Relaxed point defects in HfSi2 (Cmcm)

Each is one defect in a periodic cell, named by the atoms that it adds and removes. Nearby atoms may have rearranged, and its site needn't be the most stable one. Unless it was free, the lattice is the bulk crystal's, which may come from another functional.

One interstitial He atom (HeHf24Si48), relaxed in r2SCAN with the lattice free:
73
Lattice="0.0002 0.0533 7.3851 7.238 -0.1358 -18.4626 -1.8184 22.8641 -18.2971" pbc="T T T"
Si 5.454 21.973 -34.02
Hf 5.409 19.46 -32.304
Si 5.419 17.4 -30.427
Si 5.434 22.004 -30.302
Hf 5.424 19.477 -28.604
Si 3.606 20.532 -26.788
Si 5.42 17.425 -26.734
Si 1.758 22.028 -26.635
Si 5.417 14.534 -24.867
Si 3.605 17.411 -24.89
He 3.604 22.213 -24.864
Si 5.418 9.634 -22.984
Hf 5.418 12.345 -23.005
Hf 3.607 15.303 -23.027
Si 3.606 20.538 -23.016
Si 1.779 22.058 -22.917
Si 3.608 13.005 -21.163
Si 5.417 14.562 -21.174
Si 3.605 17.434 -21.197
Hf 1.794 19.532 -21.219
Hf 5.419 7.336 -21.12
Si -0.02 20.559 -19.369
Si 5.418 9.661 -19.292
Hf 5.418 12.372 -19.312
Hf 3.607 15.329 -19.333
Si 1.801 17.48 -19.349
Si 3.608 13.031 -17.47
Si 1.798 14.589 -17.482
Si -0.01 17.464 -17.504
Hf 1.809 19.569 -17.534
Hf 5.42 7.363 -17.428
Hf 3.609 10.32 -17.45
Si 1.802 17.508 -15.657
Si -0.006 20.585 -15.676
Si 5.421 5.258 -15.566
Si 3.609 8.131 -15.587
Hf 1.798 12.4 -15.62
Hf 3.609 10.347 -13.757
Si 1.798 14.616 -13.789
Si -0.018 17.491 -13.812
Si 5.42 2.118 -13.702
Si 3.605 5.241 -13.721
Hf 3.618 3.182 -11.85
Si 5.422 5.284 -11.871
Si 3.609 8.158 -11.895
Si 1.799 9.715 -11.907
Hf 1.798 12.427 -11.927
Hf -0.012 15.385 -11.949
Hf -0.01 10.375 -10.065
Si -0.011 13.087 -10.085
Si 5.42 2.148 -10.011
Si 3.608 5.265 -10.028
Hf 1.8 7.415 -10.043
Hf -0.012 15.412 -8.256
Si 1.802 5.309 -8.18
Si 1.799 9.742 -8.214
Hf 3.62 3.21 -8.15
Si 3.53 0.725 -6.456
Hf 1.8 7.442 -6.351
Hf -0.01 10.401 -6.372
Si -0.011 13.113 -6.393
Si 1.78 2.245 -6.315
Si 1.802 5.336 -4.487
Si -0.01 8.212 -4.51
Si 3.595 0.718 -2.773
Si 1.822 2.272 -2.623
Si -0.011 5.322 -2.643
Hf -0.022 3.263 -0.772
Si -0.009 8.239 -0.818
Si 0.006 0.745 0.919
Si -0.014 5.346 1.049
Hf -0.024 3.291 2.928
Si 0.072 0.807 4.621
